Relaxed point defects in GaIn7Se8 (R3m)

Each is one defect in a periodic cell, named by the atoms that it adds and removes. Nearby atoms may have rearranged, and its site needn't be the most stable one. Unless it was free, the lattice is the bulk crystal's, which may come from another functional.

Ga in place of one In atom (Ga4In20Se24, charge -4), relaxed in r2SCAN+rVV10:
48
Lattice="0 4.6023 -8.3737 0 -9.2047 -8.3737 -11.9572 6.9035 0" pbc="T T T"
Ga -11.594 2.046 -16.271
In -2.054 -1.064 -14.007
In -6.089 -1.031 -14.028
In -8.663 2.257 -13.922
Ga -11.898 2.248 -13.786
Se -0.077 -2.328 -12.829
Se -6.154 1.271 -12.816
Se -4.057 -2.2 -12.745
Se -10.604 1.394 -11.946
Se -5.604 -3.595 -9.926
Se -0.097 -0.053 -9.923
Se -7.971 0.002 -9.817
Se -7.747 6.756 -9.741
Se -1.911 -3.504 -9.619
Se -3.955 -0.146 -9.564
Se -5.959 3.425 -9.583
Se -9.784 3.52 -9.477
Se -1.685 3.493 -9.294
Se -11.812 -0.383 -9.202
Ga -3.929 -2.454 -8.57
In -5.873 -5.752 -8.453
Ga -7.833 4.664 -8.465
In -1.912 -5.848 -8.38
In -6.035 1.027 -8.404
In -1.88 1.035 -8.376
In -3.906 4.56 -8.37
In -11.882 4.719 -8.402
In -9.803 1.084 -8.317
In -7.503 -2.276 -8.23
In -9.932 7.572 -8.173
In -4.253 -2.299 -5.935
In -8.087 4.817 -5.846
In -0.072 -2.116 -5.636
In -6.132 1.141 -5.632
In -1.939 1.149 -5.601
In -9.928 1.151 -5.553
In -4.1 4.686 -5.631
In -10.018 8.593 -5.433
Se -2.167 -3.312 -4.489
Se -4.051 -0.036 -4.517
Se -6.129 3.526 -4.466
Se -2.06 3.541 -4.463
Se -10 3.574 -4.459
Se -8.008 6.964 -4.345
Se -8.004 0.05 -4.188
Se -0.02 0.065 -4.211
Se -3.866 2.21 -1.338
Se -9.843 5.601 -0.848

Ga in place of one Se atom (Ga4In21Se23, charge -1), relaxed in r2SCAN+rVV10:
48
Lattice="0 4.6023 -8.3737 0 -9.2047 -8.3737 -11.9572 6.9035 0" pbc="T T T"
In -5.988 -1.148 -16.698
In -0.016 -4.593 -14.352
In -7.904 2.349 -14.191
In -1.988 -1.155 -13.89
In -5.978 -1.149 -13.917
Se -9.97 1.159 -13.002
Se -5.959 1.205 -12.753
Se -11.937 4.493 -12.762
Se -1.89 -5.702 -12.748
Se -3.989 -2.282 -12.601
Se -0.1 -0.136 -9.726
Se -7.901 0.172 -9.736
Se -0.07 -6.851 -9.59
Se -5.737 -3.409 -9.556
Se -2.082 3.494 -9.58
Se -7.891 6.688 -9.571
Se -2.047 -3.393 -9.503
Se -3.98 -0.087 -9.47
Se -9.878 3.516 -9.478
Se -6.059 3.509 -9.5
In -7.92 -2.23 -8.633
In -9.99 7.991 -8.612
In -2.043 -5.726 -8.278
Ga -3.924 -2.289 -8.346
In -9.933 1.109 -8.347
In -5.986 1.164 -8.273
In -1.92 1.155 -8.331
In -11.952 4.619 -8.257
Ga -7.951 4.572 -8.341
In -4.034 4.655 -8.265
In -9.967 7.958 -5.788
In -3.961 -2.31 -5.716
In -7.952 4.612 -5.7
In -9.932 1.115 -5.563
In -5.993 1.142 -5.51
In -1.925 1.151 -5.544
In -11.954 4.631 -5.492
In -3.974 4.615 -5.505
Se -2.023 -3.429 -4.282
Se -7.97 -0.068 -4.274
Se -3.95 -0.035 -4.338
Se -9.91 3.458 -4.312
Se -6.011 3.474 -4.284
Se -8 6.875 -4.326
Se -11.885 6.926 -4.215
Se -3.987 2.311 -1.239
Ga -10.063 5.826 -1.012
Ga -0.086 0.046 -0.295

Ga in place of one Se atom (Ga4In21Se23, charge -3), loosely relaxed in r2SCAN+rVV10:
48
Lattice="0 4.6023 -8.3737 0 -9.2047 -8.3737 -11.9572 6.9035 0" pbc="T T T"
In -5.954 -1.133 -16.71
In -0.02 -4.594 -14.282
In -7.917 2.359 -14.144
In -1.956 -1.175 -13.904
In -5.933 -1.141 -13.935
Se -9.968 1.176 -12.868
Se -5.924 1.182 -12.71
Se -11.929 4.54 -12.688
Se -3.954 -2.29 -12.602
Se -7.987 4.582 -12.586
Se -7.925 0.086 -9.674
Se -0.051 -0.055 -9.628
Se -0.017 -6.919 -9.542
Se -5.817 -3.38 -9.498
Se -2.047 -3.387 -9.473
Se -4.007 -0.115 -9.48
Se -9.865 3.531 -9.453
Se -6.059 3.5 -9.473
Se -1.999 3.502 -9.537
Se -7.931 6.758 -9.469
In -8.275 -2.436 -8.587
In -9.984 8.425 -8.576
In -9.93 1.104 -8.36
In -1.979 -5.765 -8.304
Ga -3.97 -2.311 -8.346
In -6.023 1.121 -8.279
In -1.97 1.17 -8.345
Ga -7.943 4.618 -8.33
In -3.976 4.624 -8.284
In -11.939 4.668 -8.254
In -9.985 8.007 -5.76
In -3.983 -2.309 -5.711
In -7.954 4.621 -5.693
In -9.938 1.084 -5.583
In -1.987 1.153 -5.566
In -6.025 1.124 -5.506
In -11.945 4.635 -5.487
In -3.97 4.609 -5.512
Se -2.027 -3.439 -4.306
Se -3.994 -0.045 -4.32
Se -9.907 3.417 -4.345
Se -6.01 3.468 -4.29
Se -1.957 3.465 -4.314
Se -7.937 6.885 -4.343
Se -0.018 0.025 -4.224
Ga -10.055 5.835 -1.945
Se -3.96 2.294 -1.24
Ga -11.657 6.731 -0.237

Ga in place of one Se atom (Ga4In21Se23, charge +2, atomic moments summing to 0.6 μB), relaxed in r2SCAN+rVV10:
48
Lattice="0 4.6023 -8.3737 0 -9.2047 -8.3737 -11.9572 6.9035 0" pbc="T T T"
In -6.008 -1.137 -16.712
Ga -0.005 -4.593 -16.49
In -0.004 -4.615 -13.884
In -6.045 -1.152 -13.926
In -2.015 -1.125 -13.894
In -7.995 2.274 -13.903
Se -0.007 -2.298 -12.651
Se -10.012 1.001 -12.701
Se -5.926 1.181 -12.707
Se -4.021 -2.303 -12.635
Se -0.019 0.004 -9.919
Se -7.949 0.015 -9.672
Se -5.935 -3.397 -9.594
Se -2.135 -3.427 -9.601
Se -4.012 -0.101 -9.619
Se -9.843 3.48 -9.6
Se -6.041 3.509 -9.589
Se -7.958 6.799 -9.631
Se -0.013 -7.042 -9.388
Se -1.86 3.582 -9.443
In -0.01 -2.249 -8.579
In -1.944 1.063 -8.488
In -10.033 7.983 -8.544
Ga -4.034 -2.294 -8.444
Ga -7.943 4.609 -8.444
In -2.118 -5.735 -8.304
In -7.93 -2.227 -8.316
In -9.861 1.17 -8.303
In -5.972 1.163 -8.339
In -4.058 4.677 -8.294
In -4.018 -2.294 -5.798
In -0.018 -2.146 -5.77
In -7.958 4.609 -5.797
In -1.696 0.988 -5.677
In -10.19 7.954 -5.732
In -5.916 1.149 -5.553
In -9.958 1.178 -5.517
In -3.971 4.563 -5.508
Se -1.977 -3.304 -4.428
Se -3.814 -0.04 -4.42
Se -10.005 3.603 -4.43
Se -8.154 6.869 -4.422
Se -7.949 -0.003 -4.267
Se -1.945 3.288 -4.328
Se -6.052 3.477 -4.329
Ga -0.081 0.129 -2.896
Se -4.03 2.309 -1.292
Se -10.131 5.895 -1.107

Ga in place of one Se atom (Ga4In21Se23, charge -2, atomic moments summing to 0.5 μB), loosely relaxed in r2SCAN+rVV10:
48
Lattice="0 4.6023 -8.3737 0 -9.2047 -8.3737 -11.9572 6.9035 0" pbc="T T T"
In -5.967 -1.15 -16.713
In -0.009 -4.607 -14.321
In -7.937 2.334 -14.204
In -5.967 -1.156 -13.929
In -1.984 -1.169 -13.888
Se -9.973 1.161 -12.938
Se -5.967 1.196 -12.754
Se -1.906 -5.717 -12.712
Se -11.936 4.503 -12.735
Se -3.982 -2.29 -12.591
Se -0.088 -0.108 -9.686
Se -7.912 0.153 -9.709
Se -0.041 -6.877 -9.557
Se -2.052 3.491 -9.554
Se -5.758 -3.401 -9.535
Se -2.033 -3.383 -9.473
Se -3.991 -0.097 -9.472
Se -9.877 3.529 -9.46
Se -6.063 3.508 -9.472
Se -7.909 6.711 -9.532
In -8.087 -2.333 -8.668
In -9.99 8.223 -8.648
In -2.012 -5.741 -8.283
Ga -3.936 -2.296 -8.342
In -9.928 1.114 -8.339
In -5.999 1.143 -8.267
In -1.941 1.155 -8.322
Ga -7.957 4.596 -8.324
In -4.008 4.645 -8.267
In -11.935 4.656 -8.233
In -9.981 7.983 -5.793
In -3.973 -2.312 -5.709
In -7.962 4.62 -5.679
In -9.934 1.111 -5.555
In -5.994 1.132 -5.498
In -1.93 1.138 -5.527
In -11.941 4.643 -5.46
In -3.966 4.608 -5.497
Se -2.026 -3.435 -4.286
Se -7.972 -0.073 -4.265
Se -3.963 -0.047 -4.314
Se -9.907 3.442 -4.287
Se -6.011 3.472 -4.279
Se -7.985 6.888 -4.322
Se -11.891 6.927 -4.168
Ga -10.085 5.865 -1.613
Se -3.964 2.302 -1.243
Ga -11.887 6.848 -0.278

Se in place of one In atom (Ga3In20Se25, charge +3), loosely relaxed in r2SCAN+rVV10:
48
Lattice="0 4.6023 -8.3737 0 -9.2047 -8.3737 -11.9572 6.9035 0" pbc="T T T"
In -5.957 -1.143 -16.684
In -7.934 2.408 -13.97
In -2.064 -1.219 -13.89
In -5.949 -1.135 -13.905
Se -11.951 2.305 -13.704
Se -6.007 1.196 -12.664
Se -1.856 -5.643 -12.607
Se -2.04 1.09 -12.634
Se -10.079 1.256 -12.584
Se -4.005 -2.311 -12.531
Se -11.951 4.426 -12.523
Se -7.943 4.598 -12.54
Se -0.006 -6.821 -9.662
Se -7.979 0.038 -9.705
Se -2.077 3.392 -9.731
Se -11.955 6.824 -9.658
Se -5.891 -3.377 -9.496
Se -3.992 -0.117 -9.486
Se -6.078 3.53 -9.505
Se -7.972 6.79 -9.479
Se -2.095 -3.413 -9.427
Se -9.873 3.492 -9.428
In -7.984 -2.22 -8.377
In -1.942 1.109 -8.375
In -3.985 4.683 -8.385
In -10.019 8.013 -8.358
In -2.055 -5.804 -8.29
Ga -4.008 -2.296 -8.3
In -9.912 1.1 -8.299
In -6.007 1.161 -8.323
Ga -7.961 4.607 -8.301
In -0.006 -2.308 -8.239
In -3.992 -2.306 -5.658
In -7.965 4.591 -5.659
In -1.993 1.14 -5.585
In -4.025 4.716 -5.605
In -9.952 8.051 -5.568
In -9.886 1.084 -5.526
In -6 1.167 -5.544
In -11.955 4.5 -5.47
Se -3.963 0.016 -4.305
Se -9.916 3.386 -4.26
Se -5.943 3.494 -4.295
Se -7.984 6.909 -4.301
Se -11.956 6.903 -4.213
Ga -0.005 -0.01 -1.539
Se -3.988 2.344 -1.326
Se -9.89 5.69 -1.349

Se in place of one In atom (Ga3In20Se25, charge -1), relaxed in r2SCAN+rVV10:
48
Lattice="0 4.6023 -8.3737 0 -9.2047 -8.3737 -11.9572 6.9035 0" pbc="T T T"
In -5.992 -1.162 -16.664
Se -11.861 1.632 -14.896
In -5.939 -1.151 -13.887
In -1.862 -1.227 -13.805
In -8.073 2.255 -13.684
Se -1.597 -5.467 -13.206
Se -5.85 1.187 -12.683
Se -3.957 -2.35 -12.641
Se -11.949 4.551 -12.51
Se -9.828 1.075 -12.282
Se -2.117 3.42 -9.838
Se -0.107 -6.944 -9.586
Se -4.019 -0.143 -9.579
Se -6.152 3.482 -9.608
Se -11.913 6.96 -9.627
Se -2.118 -3.418 -9.501
Se -8.017 -0.07 -9.536
Se -9.902 3.471 -9.491
Se -8.005 6.822 -9.508
Se -5.979 -3.37 -9.424
In -4.061 4.669 -8.534
Ga -4.014 -2.296 -8.358
In -6.009 1.125 -8.355
In -2.007 1.158 -8.407
Ga -7.998 4.611 -8.384
In -0.024 -2.247 -8.346
In -2.066 -5.758 -8.21
In -10.008 1.096 -8.238
In -9.995 8.082 -8.179
In -8.049 -2.273 -8.095
In -7.907 4.603 -5.75
In -3.932 4.717 -5.778
In -3.94 -2.273 -5.725
In -5.976 1.151 -5.596
In -1.962 1.199 -5.64
In -11.908 4.643 -5.575
In -10.074 1.059 -5.445
In -9.888 8.196 -5.394
Se -1.985 -3.408 -4.365
Se -3.953 0.024 -4.361
Se -9.873 3.498 -4.369
Se -5.854 3.506 -4.427
Se -0.01 0.051 -4.306
Se -7.898 6.802 -4.299
Se -7.935 0.071 -4.238
Se -4.005 2.414 -1.338
Se -10.063 5.816 -1.132
Ga -0.245 -0.043 -0.429

Se in place of one In atom (Ga3In20Se25, charge -3), relaxed in r2SCAN+rVV10:
48
Lattice="0 4.6023 -8.3737 0 -9.2047 -8.3737 -11.9572 6.9035 0" pbc="T T T"
In -5.947 -1.08 -16.665
In -0.009 -4.55 -14.209
In -1.984 -1.193 -14.029
In -7.901 2.354 -13.982
In -5.937 -1.177 -13.909
Se -10.006 1.214 -12.795
Se -5.863 1.187 -12.748
Se -0.075 -2.382 -12.646
Se -3.944 -2.306 -12.614
Se -7.769 4.518 -12.426
Se -7.571 -0.223 -10.26
Se -0.162 -7.096 -9.771
Se -9.877 3.661 -9.786
Se -0.023 0.047 -9.621
Se -2.089 -3.396 -9.511
Se -2.01 3.433 -9.52
Se -6.127 3.508 -9.453
Se -7.962 6.915 -9.501
Se -5.967 -3.358 -9.417
Se -4.02 -0.061 -9.447
Ga -8.132 4.624 -8.504
In -1.932 -5.832 -8.44
Ga -4.025 -2.277 -8.423
In -6.45 1.092 -8.371
In -11.843 4.561 -8.44
In -8.251 -1.77 -8.327
In -2.021 1.104 -8.288
In -4.034 4.638 -8.33
In -10.007 8.106 -8.33
Se -9.426 0.833 -7.603
In -8.036 4.55 -5.869
In -3.931 -2.292 -5.799
In -11.899 4.571 -5.66
In -5.977 1.061 -5.636
In -3.974 4.62 -5.569
In -9.96 8.053 -5.569
In -1.939 1.138 -5.532
In -9.844 1.058 -5.167
Se -6.05 3.452 -4.455
Se -1.978 -3.459 -4.414
Se -1.935 3.491 -4.353
Se -7.967 6.788 -4.408
Se -3.944 -0.057 -4.336
Se -9.91 3.524 -4.262
Se -11.919 6.839 -4.283
Se -4.057 2.308 -1.273
Se -10.115 5.883 -1.094
Ga -0.134 0.117 -0.113

Se in place of one In atom (Ga3In20Se25, charge -5), loosely relaxed in r2SCAN+rVV10:
48
Lattice="0 4.6023 -8.3737 0 -9.2047 -8.3737 -11.9572 6.9035 0" pbc="T T T"
In -11.907 2.479 -14.277
In -7.877 2.488 -14.038
In -1.893 -1.269 -13.939
In -5.964 -1.203 -13.926
Se -9.95 1.263 -12.902
Se -5.899 1.18 -12.804
Se -3.96 -2.314 -12.643
Se -0.164 -2.505 -12.361
Se -7.802 0.082 -9.972
Se -0.284 -7.223 -9.949
Se -9.671 3.627 -9.667
Se -7.904 7.107 -9.699
Se -3.919 -0.174 -9.572
Se -1.962 3.322 -9.565
Se -11.895 6.904 -9.565
Se -5.826 -3.341 -9.455
Se -6.051 3.536 -9.483
Se -1.983 -3.492 -9.375
Ga -7.856 4.899 -8.588
Ga -3.901 -2.22 -8.377
In -7.949 -1.905 -8.439
In -11.732 4.518 -8.396
In -3.988 4.622 -8.43
In -1.811 -5.936 -8.348
In -5.896 -5.686 -8.318
In -2.066 1.014 -8.288
In -9.925 8.133 -8.345
In -8.211 1.764 -7.971
Se -10.52 0.498 -7.205
In -5.788 1.106 -6.213
In -7.905 4.235 -6.016
In -3.902 -2.236 -5.737
In -3.916 4.629 -5.655
In -11.816 4.544 -5.631
In -9.854 8.042 -5.579
In -1.993 1.09 -5.516
In -9.923 1.009 -4.82
Se -5.901 3.405 -4.526
Se -1.912 -3.489 -4.432
Se -1.884 3.485 -4.433
Se -7.93 6.717 -4.437
Se -11.856 6.855 -4.349
Se -3.877 -0.111 -4.216
Se -7.649 0.025 -4.181
Se -9.84 3.548 -4.213
Se -3.982 2.369 -1.281
Se -10.028 5.893 -1.104
Ga -0.125 0.057 -0.174

Se in place of one In atom (Ga3In20Se25, charge +2, atomic moments summing to 0.6 μB), relaxed in r2SCAN+rVV10:
48
Lattice="0 4.6023 -8.3737 0 -9.2047 -8.3737 -11.9572 6.9035 0" pbc="T T T"
In -5.968 -1.145 -16.688
In -7.929 2.362 -13.962
In -2.031 -1.206 -13.918
In -5.945 -1.145 -13.912
Se -0.005 -4.61 -13.407
Se -5.954 1.188 -12.686
Se -3.987 -2.311 -12.579
Se -0.004 -2.286 -12.506
Se -9.867 1.162 -12.535
Se -0.002 -6.81 -9.708
Se -7.955 0.026 -9.689
Se -2.079 3.398 -9.719
Se -11.956 6.868 -9.631
Se -5.883 -3.387 -9.52
Se -2.076 -3.408 -9.468
Se -3.971 -0.101 -9.49
Se -9.882 3.495 -9.466
Se -6.079 3.521 -9.522
Se -7.987 6.804 -9.495
In -7.964 -2.229 -8.363
In -3.998 4.675 -8.363
In -2.048 -5.801 -8.318
Ga -3.991 -2.3 -8.341
In -0.001 -2.293 -8.263
In -9.914 1.1 -8.32
In -1.939 1.128 -8.325
In -5.993 1.16 -8.315
Ga -7.969 4.608 -8.34
In -10.016 8.029 -8.319
In -3.98 -2.311 -5.702
In -7.974 4.585 -5.702
In -4.032 4.667 -5.589
In 0 -2.382 -5.489
In -9.928 1.087 -5.547
In -6.011 1.157 -5.539
In -2.036 1.175 -5.54
In -9.914 8.077 -5.534
Se -2.042 -3.49 -4.294
Se -3.997 -0.033 -4.313
Se -9.916 3.407 -4.298
Se -5.999 3.485 -4.307
Se -7.953 6.863 -4.313
Se -7.968 -0.01 -4.206
Se 0.001 0.01 -4.223
Se -2.08 3.473 -4.169
Ga -0.005 -0.005 -1.553
Se -4.005 2.328 -1.313
Se -9.887 5.698 -1.34

Se in place of one In atom (Ga3In20Se25, charge -2, atomic moments summing to 0.6 μB), loosely relaxed in r2SCAN+rVV10:
48
Lattice="0 4.6023 -8.3737 0 -9.2047 -8.3737 -11.9572 6.9035 0" pbc="T T T"
In -5.964 -1.17 -16.705
Se -11.847 1.787 -14.86
In -5.963 -1.14 -13.935
In -1.86 -1.252 -13.825
In -8.114 2.25 -13.81
Se -1.91 -5.635 -12.697
Se -3.991 -2.297 -12.655
Se -5.896 1.202 -12.748
Se -0.004 -2.289 -12.441
Se -9.806 1.104 -12.305
Se -2.053 3.441 -9.792
Se -0.032 -6.975 -9.628
Se -3.986 -0.117 -9.555
Se -7.983 -0.042 -9.551
Se -11.944 6.976 -9.612
Se -5.926 -3.381 -9.487
Se -2.096 -3.434 -9.498
Se -9.881 3.469 -9.499
Se -6.077 3.494 -9.546
Se -7.982 6.797 -9.536
Ga -3.992 -2.294 -8.377
In -0.006 -2.244 -8.365
Ga -7.976 4.602 -8.387
In -3.967 4.618 -8.366
In -10.003 1.082 -8.255
In -5.987 1.124 -8.321
In -1.994 1.211 -8.335
In -9.97 8.139 -8.281
In -1.989 -5.811 -8.244
In -8.058 -2.322 -8.227
In -7.96 4.625 -5.758
In -3.962 -2.268 -5.748
In -5.99 1.158 -5.559
In -1.984 1.304 -5.565
In -11.942 4.647 -5.598
In -3.904 4.617 -5.58
In -10.107 1.045 -5.462
In -9.983 8.306 -5.507
Se -2.012 -3.413 -4.396
Se -3.976 -0.009 -4.363
Se -0.001 0.059 -4.358
Se -9.914 3.487 -4.402
Se -5.991 3.505 -4.379
Se -7.969 6.868 -4.394
Se -7.97 0.024 -4.281
Se -9.965 5.771 -1.366
Se -3.973 2.324 -1.279
Ga -0.066 -0.101 -0.392

Se in place of one In atom (Ga3In20Se25, charge -4, atomic moments summing to 0.6 μB), loosely relaxed in r2SCAN+rVV10:
48
Lattice="0 4.6023 -8.3737 0 -9.2047 -8.3737 -11.9572 6.9035 0" pbc="T T T"
In -11.917 2.471 -14.278
In -1.888 -1.241 -13.958
In -7.881 2.473 -14.043
In -5.932 -1.156 -13.907
Se -9.958 1.27 -12.9
Se -5.893 1.208 -12.769
Se -3.941 -2.305 -12.638
Se -0.131 -2.475 -12.409
Se -7.797 -0.055 -10.1
Se -0.248 -7.187 -9.938
Se -1.945 3.35 -9.589
Se -9.661 3.568 -9.612
Se -11.881 6.847 -9.616
Se -7.911 7.042 -9.614
Se -5.819 -3.386 -9.486
Se -6.05 3.519 -9.473
Se -1.985 -3.469 -9.432
Se -4.063 -0.094 -9.368
In -7.929 -1.966 -8.453
Ga -7.864 4.827 -8.543
In -1.827 -5.912 -8.378
Ga -3.906 -2.261 -8.386
In -11.747 4.489 -8.374
In -3.969 4.6 -8.408
In -5.884 -5.702 -8.297
In -2.002 1.019 -8.344
In -9.964 8.094 -8.323
In -8.073 1.635 -8.147
Se -10.401 0.542 -7.261
In -6.018 1.105 -6.084
In -7.888 4.507 -5.91
In -3.895 -2.297 -5.763
In -1.919 1.132 -5.582
In -11.836 4.559 -5.608
In -3.901 4.627 -5.638
In -9.902 8.049 -5.559
In -9.904 1.042 -4.862
Se -5.928 3.413 -4.535
Se -1.921 -3.481 -4.391
Se -3.966 -0.018 -4.442
Se -1.874 3.491 -4.416
Se -7.923 6.787 -4.391
Se -11.882 6.853 -4.299
Se -9.81 3.577 -4.241
Se -7.691 -0.019 -4.107
Se -3.986 2.335 -1.274
Se -10.031 5.852 -1.085
Ga -0.102 0.083 -0.18

Se in place of one Ga atom (Ga2In21Se25, charge -1), relaxed in r2SCAN+rVV10:
48
Lattice="0 4.6023 -8.3737 0 -9.2047 -8.3737 -11.9572 6.9035 0" pbc="T T T"
Se -0.667 -4.21 -16.699
In -0.108 -4.545 -14.114
In -7.983 2.328 -14.063
In -5.972 -1.147 -13.976
In -2.026 -1.116 -13.937
Se -10.046 1.203 -12.847
Se -0.023 -2.308 -12.701
Se -5.997 1.18 -12.737
Se -4 -2.29 -12.642
Se -7.951 0.027 -9.666
Se -0.013 -0.027 -9.64
Se -11.853 0.304 -9.607
Se -2.206 3.222 -9.565
Se -5.829 -3.408 -9.543
Se -2.095 -3.326 -9.51
Se -4.031 -0.152 -9.504
Se -6.149 3.482 -9.508
Se -9.856 3.577 -9.492
Se -7.93 6.748 -9.526
In -8.032 -2.339 -8.462
In -9.953 8.133 -8.451
In -5.937 -5.768 -8.372
In -1.99 -5.71 -8.326
Ga -4.002 -2.314 -8.345
In 0 -2.271 -8.282
In -2.005 0.996 -8.258
In -6.005 1.133 -8.299
In -9.835 1.228 -8.285
Ga -7.969 4.623 -8.319
In -4.043 4.593 -8.319
In -4.014 -2.297 -5.708
In -8.003 4.619 -5.679
In -10.001 8.045 -5.671
In -4.049 4.613 -5.556
In -0.018 -2.274 -5.504
In -1.997 1.105 -5.499
In -9.941 1.15 -5.534
In -6.004 1.154 -5.523
Se -7.99 6.922 -4.366
Se -2.063 -3.409 -4.292
Se -4.018 -0.054 -4.279
Se -7.979 -0.045 -4.259
Se -9.948 3.459 -4.292
Se -6.057 3.479 -4.279
Se -2.012 3.472 -4.331
Se -11.932 6.933 -4.215
Se -9.785 5.653 -1.459
Se -3.933 2.277 -1.266

Se in place of one Ga atom (Ga2In21Se25, charge -3), relaxed in r2SCAN+rVV10:
48
Lattice="0 4.6023 -8.3737 0 -9.2047 -8.3737 -11.9572 6.9035 0" pbc="T T T"
In -5.902 -1.191 -16.685
Se -0.698 -4.294 -15.969
In -7.972 2.325 -14.104
In -1.933 -1.169 -13.974
In -5.98 -1.135 -13.925
In -0.203 -4.541 -13.542
Se -9.934 1.194 -12.752
Se -3.967 -2.305 -12.689
Se -6.001 1.205 -12.705
Se -0.005 -2.174 -12.434
Se -11.875 0.487 -10.085
Se -2.523 3.14 -10.129
Se -7.947 0.015 -9.668
Se -11.94 6.936 -9.62
Se -5.815 -3.455 -9.544
Se -7.916 6.783 -9.5
Se -2.102 -3.433 -9.421
Se -4.003 -0.18 -9.447
Se -9.82 3.562 -9.433
Se -6.042 3.599 -9.432
In -8.014 -2.355 -8.503
In -10.044 1.072 -8.436
In -5.994 1.211 -8.391
In -1.979 1.32 -8.45
In -9.931 8.18 -8.432
In -1.725 -6.025 -8.338
Ga -3.984 -2.346 -8.337
In -0.019 -2.262 -8.347
Ga -7.921 4.624 -8.327
In -3.528 4.531 -8.247
In -4.025 -2.306 -5.719
In -2.018 1.246 -5.654
In -8.012 4.632 -5.704
In -10.001 8.08 -5.657
In -0.043 -2.246 -5.588
In -10.056 1.085 -5.639
In -6.064 1.179 -5.626
In -4.069 4.534 -5.544
Se -2.049 -3.439 -4.369
Se -4.029 0.011 -4.431
Se -9.984 3.435 -4.398
Se -8.026 -0.024 -4.342
Se -0.039 0.063 -4.316
Se -6.121 3.451 -4.269
Se -8.008 6.914 -4.337
Se -2.199 3.367 -4.074
Se -9.883 5.719 -1.42
Se -3.907 2.231 -1.133

Se in place of one Ga atom (Ga2In21Se25, charge -5), loosely relaxed in r2SCAN+rVV10:
48
Lattice="0 4.6023 -8.3737 0 -9.2047 -8.3737 -11.9572 6.9035 0" pbc="T T T"
Se -11.766 2.303 -15.911
In -1.877 -1.159 -14.055
In -5.974 -0.971 -14.022
In -7.812 2.692 -14.045
In -11.824 2.378 -13.41
Se -3.937 -2.216 -12.785
Se -9.668 1.23 -12.568
Se -5.909 1.209 -12.595
Se -0.018 -2.128 -12.439
Se -8.05 4.899 -12.268
Se -11.889 0.525 -10.003
Se -2.255 3.265 -9.972
Se -5.646 -3.507 -9.749
Se -0.098 -0.013 -9.671
Se -8.078 -0.442 -9.501
Se -7.968 6.805 -9.452
Se -2.099 -3.344 -9.41
Se -4.16 -0.132 -9.358
Se -6.164 3.383 -9.436
Se -9.83 3.326 -9.303
In -10.074 8.312 -8.58
In -1.865 -5.863 -8.467
In -3.909 4.446 -8.454
In -5.922 -5.734 -8.39
In -8.018 -3.025 -8.371
In -2.058 1.249 -8.446
In -11.859 4.606 -8.385
Ga -8.031 4.593 -8.39
Ga -4.062 -2.35 -8.337
In -6.33 0.978 -8.224
In -10.293 -0.109 -8.085
In -7.961 4.682 -5.785
In -9.919 8.359 -5.8
In -4.064 -2.298 -5.712
In -1.972 1.273 -5.67
In -3.937 4.672 -5.683
In -9.925 1.118 -5.59
In -11.92 4.785 -5.642
In -6.188 1.2 -5.464
Se -1.974 -3.392 -4.479
Se -4.008 0.049 -4.466
Se -9.946 3.507 -4.456
Se -7.997 7.007 -4.516
Se -5.976 3.614 -4.37
Se -11.912 7.099 -4.382
Se -2.079 3.495 -4.222
Se -9.774 5.562 -1.919
Se -3.96 2.194 -1.262

Se in place of one Ga atom (Ga2In21Se25, charge -2, atomic moments summing to 0.6 μB), relaxed in r2SCAN+rVV10:
48
Lattice="0 4.6023 -8.3737 0 -9.2047 -8.3737 -11.9572 6.9035 0" pbc="T T T"
In -5.95 -1.172 -16.72
Se -0.627 -4.311 -16.147
In -1.955 -1.153 -13.959
In -5.972 -1.138 -13.956
In -7.985 2.316 -14.049
In -0.096 -4.524 -13.695
Se -3.973 -2.308 -12.697
Se -9.946 1.169 -12.694
Se -5.981 1.193 -12.719
Se -0.002 -2.19 -12.499
Se -2.342 3.235 -9.975
Se -11.907 0.205 -9.838
Se -7.968 0.009 -9.645
Se -0.006 0.023 -9.617
Se -5.833 -3.415 -9.528
Se -2.098 -3.387 -9.479
Se -4.012 -0.16 -9.478
Se -9.868 3.55 -9.472
Se -6.113 3.53 -9.495
Se -7.949 6.76 -9.517
In -8.045 -2.355 -8.456
In -10.002 1.119 -8.379
In -6.009 1.164 -8.352
In -2.004 1.254 -8.399
In -9.953 8.18 -8.441
In -1.877 -5.854 -8.345
Ga -3.987 -2.325 -8.341
In -0.022 -2.252 -8.32
In -3.828 4.537 -8.347
Ga -7.964 4.611 -8.339
In -4.003 -2.299 -5.713
In -7.996 4.625 -5.708
In -9.99 8.083 -5.66
In -0.026 -2.267 -5.556
In -10.01 1.125 -5.599
In -6.027 1.175 -5.582
In -2.005 1.209 -5.609
In -4.009 4.564 -5.583
Se -4.01 -0.007 -4.375
Se -9.954 3.453 -4.361
Se -7.992 6.914 -4.363
Se -2.046 -3.433 -4.336
Se -8.004 -0.017 -4.313
Se -0.013 0.05 -4.307
Se -6.064 3.481 -4.301
Se -2.095 3.421 -4.156
Se -9.823 5.689 -1.464
Se -3.95 2.271 -1.2
